Relaxed structures: amorphous Co61B26Si13

A learned potential made each cell by melting and quenching, and DFT then relaxed it at 0 K.

A cell of the glass, with its volume free (B26Co60Si13), relaxed in r2SCAN:
99
Lattice="9.7506 0 0 0 9.7506 0 0 0 9.7506" pbc="T T T"
B 7.076 7.17 0.435
Co 2.68 1.601 0.639
Co 4.346 3.536 0.623
Co 8.821 3.971 0.552
Co 6.578 5.136 0.629
Co 0.108 1.226 0.67
B 6.349 0.301 1.076
Si 0.564 8.471 1.065
Co 1.484 3.517 1.272
Co 8.072 8.835 1.403
B 6.117 3.224 1.48
B 3.702 9.583 1.613
Co 7.615 1.806 1.655
Co 1.172 5.998 1.724
Co 3.269 7.533 1.746
Co 8.36 6.335 1.917
B 9.378 2.659 2.047
Si 3.396 5.231 2.031
Co 5.869 7.814 1.972
Co 4.88 1.461 2.058
B 3.233 2.912 2.189
Co 1.848 9.686 2.392
Si 9.26 0.521 2.744
Co 7.476 4.084 2.715
Co 4.86 3.809 3.019
B 6.403 2.421 3.133
Co 9.677 4.302 3.078
Co 6.656 0.055 3.171
Si 6.266 5.848 3.162
B 7.699 7.899 3.182
Co 0.041 8.014 3.205
B 4.483 7.036 3.37
B 0.476 6.115 3.638
Co 3.963 8.968 3.58
Co 2.424 4.054 3.686
Co 2.904 1.585 3.794
Co 2.419 6.677 3.862
Co 8.212 2.067 4.055
B 1.963 8.702 4.194
Si 0.729 2.569 4.265
Co 8.354 6.21 4.453
Co 5.344 1.565 4.586
Co 6.207 7.665 4.562
Co 0.542 0.319 4.674
B 3.953 3.233 4.731
B 8.471 8.395 4.761
Co 6.334 3.71 4.856
Co 4.746 5.611 4.861
Co 0.671 4.927 5.327
Si 8.42 3.963 5.38
Co 7.223 0.031 5.491
Co 0.576 7.545 5.494
Si 4.961 9.265 5.595
Co 2.725 0.1 5.738
B 7.071 1.966 5.825
Si 2.872 4.923 5.85
B 3.862 1.69 5.891
Co 3.155 7.541 5.86
Co 2.13 2.634 6.043
Co 9.306 2.047 6.423
Co 6.827 5.485 6.372
B 5.531 7.183 6.446
B 9.19 6.105 6.493
Co 4.635 3.45 6.573
Co 7.879 7.67 6.623
Si 9.303 9.464 6.618
B 1.224 0.996 6.998
Co 5.385 1.208 7.186
B 1.311 4.065 7.16
B 6.336 8.848 7.232
Co 6.992 3.221 7.305
Co 1.512 6.041 7.288
Co 4.171 6.003 7.379
Co 1.584 8.768 7.514
Co 9.158 4.421 7.574
B 9.734 7.451 7.626
Co 7.577 0.71 7.71
Co 4.414 8.564 7.747
Co 3.039 1.168 7.946
Co 3.001 3.792 8.278
Co 6.292 6.699 8.341
B 2.88 7.308 8.291
Co 1.039 2.513 8.467
B 7.395 4.927 8.49
Si 5.317 4.479 8.563
B 4.456 2.364 8.717
Si 8.59 2.361 8.724
B 1.246 0.505 8.897
Co 9.166 8.921 8.88
Co 8.604 6.348 9.174
Si 0.927 4.893 9.281
Co 1.154 7.145 9.288
Co 6.543 8.846 9.263
Co 6.341 2.264 9.45
Co 4.685 0.508 9.574
Co 3.067 5.706 9.634
B 7.842 0.608 9.712
Si 4.627 7.44 9.727
Co 2.695 9.005 9.652

A cell of the glass, with its volume free (B26Co62Si13), relaxed in r2SCAN:
101
Lattice="9.8583 0 0 0 9.8583 0 0 0 9.8583" pbc="T T T"
Co 7.416 4.711 0.149
Co 1.68 4.937 0.126
Si 4.401 0.827 0.305
Co 1.445 7.332 0.28
Co 3.783 8.524 0.407
Co 7.947 2.082 0.518
Co 5.454 2.913 0.464
Si 9.406 5.968 0.489
B 9.258 8.182 0.496
Co 1.003 2.537 0.603
B 3.621 4.19 0.812
B 5.399 7.355 0.761
Co 6.032 9.308 1.098
Co 5.344 5.226 1.379
Co 7.543 7.231 1.493
Co 3.199 2.23 1.728
B 7.04 3.465 1.666
Co 9.271 3.999 1.695
Co 1.245 0.277 1.908
B 9.542 1.602 1.938
Co 8.378 9.735 1.956
Co 3.121 5.81 2.055
Si 2.474 7.997 2.128
Si 1.606 4.209 2.21
Co 0.146 8.033 2.384
Co 4.878 7.566 2.615
Co 4.015 9.832 2.603
B 3.88 3.96 2.667
Si 6.407 0.911 2.781
Co 7.176 5.036 2.839
B 6.721 8.642 2.874
Co 5.632 3.029 3.035
Si 9.156 6.04 2.953
Co 8.134 2.381 3.077
Co 1.049 2.39 3.316
B 2.386 0.939 3.412
Co 4.765 5.358 3.911
Co 9.655 0.394 3.956
Co 8.28 8.073 4.073
Co 1.978 8.897 4.052
Co 3.613 2.313 4.208
Si 2.886 6.733 4.212
Co 9.579 4.198 4.273
Co 2.382 4.54 4.284
Si 6.223 7.021 4.348
B 3.517 0.214 4.545
B 5.717 1.671 4.607
Si 7.11 3.739 4.686
Co 0.7 6.656 4.675
Co 6.278 9.499 4.674
Co 8.079 5.905 5.019
Co 4.244 8.279 5.024
B 0.269 8.578 4.976
B 1.837 2.862 5.149
Co 7.632 1.492 5.565
Si 9.748 2.167 5.646
Co 2.059 0.963 5.713
B 7.978 9.32 5.761
Co 4.546 0.845 6.044
Si 4.065 4.829 5.987
B 9.612 5.495 6.139
Co 5.674 2.997 6.247
Co 6.185 5.33 6.218
Co 9.815 0.052 6.457
Co 0.961 4.018 6.479
B 1.43 6.111 6.523
Co 9.273 7.53 6.521
Co 6.825 7.72 6.473
Co 1.988 8.098 6.488
Co 8.319 3.862 6.61
Co 3.191 2.91 6.687
B 5.153 8.796 6.683
B 8.04 5.943 7.088
Co 4.369 6.899 7.197
Co 6.498 0.208 7.406
B 8.276 9.011 7.546
B 1.751 9.796 7.591
B 3 1.242 7.671
Co 2.707 5.058 7.749
Co 8.432 1.482 7.912
Co 1.04 1.873 7.876
B 6.394 6.233 7.924
Co 3.849 9.397 7.968
Co 0.2 5.761 8.147
Co 4.924 1.879 8.171
B 2.043 6.803 8.174
Si 6.912 3.132 8.339
B 1.389 3.743 8.435
Co 5.095 4.587 8.452
Co 0.239 8.611 8.515
B 2.347 8.407 8.685
Co 8.053 7.09 8.799
Co 5.783 8.098 8.761
Co 9.3 3.537 8.86
Co 3.07 2.899 9.214
B 6.439 1.06 9.321
Co 7.849 9.438 9.442
Co 2.165 0.449 9.556
B 6.171 6.212 9.623
Co 3.763 6.274 9.57
Si 9.754 0.706 9.746

A cell of the glass, with its volume free (B26Co60Si13), relaxed in r2SCAN:
99
Lattice="9.7481 0 0 0 9.7481 0 0 0 9.7481" pbc="T T T"
Co 7.73 5.483 0.052
Co 4.795 9.359 0.092
Si 0.372 4.913 0.225
Co 1.962 0.405 0.321
Co 7.995 1.343 0.347
Si 0.598 2.252 0.299
Co 4.006 1.953 0.428
B 6.759 9.125 0.456
Co 2.414 3.86 0.633
B 4.42 3.97 0.643
B 9.671 0.15 0.706
Co 1.914 6.454 0.717
Si 3.985 7.39 1.096
Co 6.153 3.098 1.177
Co 8.615 3.533 1.16
B 7.359 7.348 1.166
Co 9.306 6.864 1.5
Co 5.742 5.621 1.644
Co 5.971 0.816 1.878
Co 8.197 9.116 1.857
Co 3.386 0.154 2.12
Si 2.092 2.153 2.214
B 7.75 5.829 2.197
Co 1.079 8.867 2.179
Co 9.546 1.462 2.283
Co 5.848 8.147 2.34
B 7.563 2.145 2.411
Co 4.109 3.287 2.49
Co 0.889 4.458 2.453
Co 3.284 5.423 2.483
Si 1.345 6.627 2.925
B 9.119 3.412 3.134
Co 7.24 4.16 3.093
B 4.796 6.613 3.146
B 7.925 7.587 3.096
Co 3.296 7.859 3.336
B 5.222 4.75 3.459
Co 5.76 2.277 3.837
Si 4.805 0.154 3.863
Co 9.068 5.935 3.883
B 2.289 9.616 3.891
Co 7.123 0.039 4.005
Co 6.61 6.336 4.008
Si 9.584 0.099 4.066
Co 3.228 1.791 4.102
Co 8.183 2.164 4.342
Co 0.863 2.568 4.254
Si 2.105 4.529 4.431
B 4.157 3.75 4.551
Co 1.044 8.01 4.59
B 8.201 4.252 4.785
Co 4.091 5.894 4.864
Co 5.351 8.142 5.097
Co 8.311 7.984 5.167
Co 6.036 4.304 5.316
Si 3.056 8.226 5.631
Co 1.568 0.464 5.736
B 4.682 2.623 5.806
B 0.064 6.611 5.753
Co 3.929 0.635 6.024
Co 6.361 1.49 6.03
Co 0.29 4.489 5.974
B 5.842 6.242 5.957
Co 8.659 0.587 6.15
Co 2.599 2.909 6.067
Co 7.955 5.794 6.102
B 6.913 9.289 6.053
Co 2.017 6.203 6.161
Co 7.963 3.225 6.481
Si 0.428 2.243 6.581
Co 4.079 4.49 6.922
Co 0.441 8.265 6.936
B 5.922 3.34 7.005
Co 4.317 6.95 7.192
Co 6.628 7.703 7.165
B 8.297 8.751 7.229
Si 4.923 9.156 7.541
Co 4.717 2.033 7.849
B 8.162 4.765 7.827
Co 6.194 5.287 7.773
Co 2.58 9.043 7.79
B 8.302 1.75 7.872
Co 1.913 4.471 8.011
Co 0.02 6.082 8.032
B 7.813 6.504 8.097
Co 6.911 0.288 8.208
Co 2.132 2.041 8.264
Si 2.366 6.782 8.289
Co 0.039 0.496 8.393
Co 9.465 3.399 8.367
Co 6.933 3.054 8.684
B 3.565 3.51 8.749
B 3.486 0.675 8.768
Co 8.309 8.132 9.148
Co 4.044 5.539 9.26
Co 5.906 7.215 9.428
Si 0.84 8.217 9.467
B 5.903 1.469 9.647
B 5.855 4.665 9.608

A cell of the glass, with its volume free (B26Co62Si13), relaxed in r2SCAN:
101
Lattice="9.8349 0 0 0 9.8349 0 0 0 9.8349" pbc="T T T"
B 3.948 8.004 0.021
B 5.755 1.021 0.121
Co 4.636 5.893 0.081
B 7.395 0.289 0.535
Co 3.763 0.386 0.549
Co 8.252 6.109 0.536
B 6.561 7.24 0.463
Si 1.257 9.684 0.628
Co 9.296 3.849 0.671
Si 1.339 2.41 0.849
Co 0.196 7.66 0.771
Co 7.225 2.349 0.937
B 9.055 9.569 1.049
Co 2.338 6.075 1.079
B 0.408 5.575 1.329
B 3.68 4.634 1.419
B 5.242 2.071 1.509
B 7.505 4.486 1.499
Co 5.118 7.919 1.558
Co 3.4 2.741 1.726
Co 5.616 4.128 1.81
Co 2.733 8.27 1.778
Co 7.657 8.386 1.752
Co 5.973 0.332 2.054
B 4.676 5.928 2.1
Co 9.453 1.886 2.29
Co 2.129 0.787 2.472
B 4.097 1.081 2.517
Co 6.668 6.342 2.494
Co 1.356 4.104 2.729
B 8.864 7.132 2.727
Co 8.838 5.102 2.793
Co 0.083 9.109 2.777
Co 0.984 6.736 2.923
Si 7.953 0.457 3.118
Si 7.62 3.136 3.165
B 6.134 8.493 3.237
Co 5.275 2.413 3.534
Co 3.746 4.591 3.459
Co 4.293 7.122 3.613
Co 4.284 9.486 3.801
Si 2.057 8.78 3.909
Si 0.734 1.231 4.127
Co 6.137 4.87 4.208
B 7.887 6.326 4.185
Co 2.944 2.268 4.274
Co 8.261 8.288 4.329
Si 2.45 6.197 4.541
Co 6.407 0.107 4.728
Co 9.39 3.208 4.678
Si 0.079 5.451 4.687
Co 6.236 7.342 4.939
Co 6.899 2.738 5.346
Co 0.744 7.549 5.279
Co 8.685 0.776 5.414
Si 4.597 3.64 5.51
Co 2.303 4.181 5.577
Co 4.384 5.949 5.726
Co 3.304 8.185 5.678
Co 4.648 1.369 5.775
B 9.27 8.787 5.949
Co 1.274 0.024 6.056
B 8.175 4.265 6.095
Co 8.332 6.492 6.24
Si 0.912 2.283 6.339
B 6.82 0.989 6.488
Co 0.249 4.616 6.728
Co 6.391 4.893 6.678
Co 5.191 9.084 6.671
B 3.248 0.231 6.825
B 5.851 6.984 6.781
Co 2.105 6.367 6.939
Co 7.46 8.739 6.854
Co 8.543 2.522 7.119
Co 2.974 2.601 7.345
B 2.231 8.532 7.306
Si 5.858 2.757 7.454
Si 9.372 0.34 7.627
Co 0.212 7.962 7.618
B 2.044 4.504 7.73
Co 4.143 4.695 7.708
Co 4.208 7.201 7.91
Co 4.562 1.006 8.217
Co 8.372 4.734 8.243
Co 1.929 0.597 8.447
Co 6.747 6.665 8.444
B 3.642 9.087 8.42
Co 7.111 1.075 8.465
Co 0.716 3.079 8.526
B 8.797 6.714 8.456
B 2.814 5.913 8.833
B 8.203 2.893 9.034
Co 0.697 5.711 9.033
Co 2.114 7.853 9.16
Co 8.198 8.598 9.186
Co 5.72 8.892 9.191
B 3.099 2.067 9.323
Si 6.473 4.603 9.403
Co 4.965 2.955 9.562
Co 2.706 4.031 9.588
Co 9.282 1.272 9.658
